Relaxed crystal structures

K2Ag2F9 (C2/m), relaxed in r2SCAN+rVV10:
{"group": "I2/m", "cell": {"a": 6.01, "b": 11.386, "c": 5.762, "beta": 93.67}, "sites": [["F", "2a", 0, 0, 0], ["K", "4g", 0, 0.2421, 0], ["Ag", "2c", 0, 0, 0.5], ["Ag", "2d", 0.5, 0, 0], ["F", "8j", 0.1865, 0.1194, 0.6455], ["F", "8j", 0.6603, 0.1157, 0.8365]]}

Cs4Ag2F13 (P4/mmm), relaxed in r2SCAN+rVV10:
{"group": "P4/mmm", "cell": {"a": 6.411, "c": 8.606}, "sites": [["Cs", "4i", 0, 0.5, 0.2552], ["Ag", "1a", 0, 0, 0], ["Ag", "1d", 0.5, 0.5, 0.5], ["F", "1b", 0, 0, 0.5], ["F", "2g", 0, 0, 0.2413], ["F", "2h", 0.5, 0.5, 0.2574], ["F", "4j", 0.2121, 0.2121, 0], ["F", "4k", 0.2877, 0.2877, 0.5]]}

Cs4Ag2F13 (C2/m), relaxed in r2SCAN+rVV10:
{"group": "C2/m", "cell": {"a": 10.981, "b": 6.257, "c": 10.809, "beta": 107.87}, "sites": [["F", "2a", 0, 0, 0], ["Ag", "4i", 0.7699, 0, 0.2529], ["Cs", "4i", 0.135, 0, 0.3725], ["Cs", "4i", 0.3935, 0, 0.124], ["F", "4i", 0.8857, 0, 0.1327], ["F", "4i", 0.6485, 0, 0.3673], ["F", "8j", 0.8742, 0.2185, 0.3607], ["F", "8j", 0.665, 0.2165, 0.1457]]}

KAgF5 (P21), relaxed in r2SCAN:
{"group": "P2_1", "cell": {"a": 5.861, "b": 4.928, "c": 8.462, "beta": 121.6}, "sites": [["K", "2a", 0.6273, 0.25, 0.324], ["Ag", "2a", 0.9996, 0.3657, 0.8284], ["F", "2a", 0.8709, 0.5504, 1.0028], ["F", "2a", 0.1132, 0.2193, 0.6543], ["F", "2a", 0.8737, 0.6822, 0.6721], ["F", "2a", 0.3441, 0.5227, 0.9774], ["F", "2a", 0.6478, 0.2207, 0.6746]]}

Cs2AgSbF11 (P1), relaxed in r2SCAN:
{"group": "P1", "cell": {"a": 5.257, "b": 6.956, "c": 8.172, "alpha": 104.24, "beta": 107.92, "gamma": 80.9}, "sites": [["Cs", "1a", 0.615, 0.308, 0.769], ["Cs", "1a", 0.4317, 0.6812, 0.2963], ["Ag", "1a", 0.9168, 0.1843, 0.2648], ["Sb", "1a", 0.1346, 0.815, 0.8084], ["F", "1a", 0.0398, -0.032, 1.0143], ["F", "1a", 0.8182, 0.3651, 0.4806], ["F", "1a", 0.97, 0.4134, 0.1914], ["F", "1a", 0.8655, 0.9466, 0.3243], ["F", "1a", 0.2852, 0.1533, 0.3968], ["F", "1a", 0.5556, 0.211, 0.1206], ["F", "1a", 0.2295, 0.6622, 0.607], ["F", "1a", 0.1834, 0.0546, 0.7574], ["F", "1a", 0.0801, 0.58, 0.8679], ["F", "1a", 0.4951, 0.7808, 0.9434], ["F", "1a", 0.7687, 0.8413, 0.6794]]}

RbAgF5 (P21), relaxed in r2SCAN:
{"group": "P2_1", "cell": {"a": 6.102, "b": 5.006, "c": 8.657, "beta": 121.19}, "sites": [["Rb", "2a", 0.6253, 0.25, 0.3245], ["Ag", "2a", 0.9981, 0.3744, 0.8316], ["F", "2a", 0.8792, 0.5637, 0.0041], ["F", "2a", 0.1088, 0.2221, 0.6638], ["F", "2a", 0.8771, 0.6821, 0.6758], ["F", "2a", 0.3281, 0.5286, 0.9737], ["F", "2a", 0.6615, 0.23, 0.6864]]}

RbAgF5 (P21), relaxed in r2SCAN+rVV10:
{"group": "P2_1", "cell": {"a": 6.013, "b": 4.907, "c": 8.589, "beta": 121.58}, "sites": [["Rb", "2a", 0.6247, 0.25, 0.3267], ["Ag", "2a", 1.0007, 0.3806, 0.8313], ["F", "2a", 0.8752, 0.5631, 0.0032], ["F", "2a", 0.1165, 0.2289, 0.6643], ["F", "2a", 0.877, 0.695, 0.674], ["F", "2a", 0.3357, 0.5391, 0.9779], ["F", "2a", 0.6586, 0.2326, 0.6822]]}

Cs2AgF6 (Cmc21), relaxed in r2SCAN:
{"group": "Cmc2_1", "cell": {"a": 6.205, "b": 11.218, "c": 10.186}, "sites": [["Ag", "4a", 0, 0.3258, 0.25], ["Cs", "4a", 0, 0.346, 0.8665], ["Cs", "4a", 0, 0.0016, 0.0948], ["F", "4a", 0, 0.1628, 0.3532], ["F", "4a", 0, 0.4807, 0.1347], ["F", "8b", 0.2238, 0.3946, 0.3577], ["F", "8b", 0.219, 0.2599, 0.1371]]}
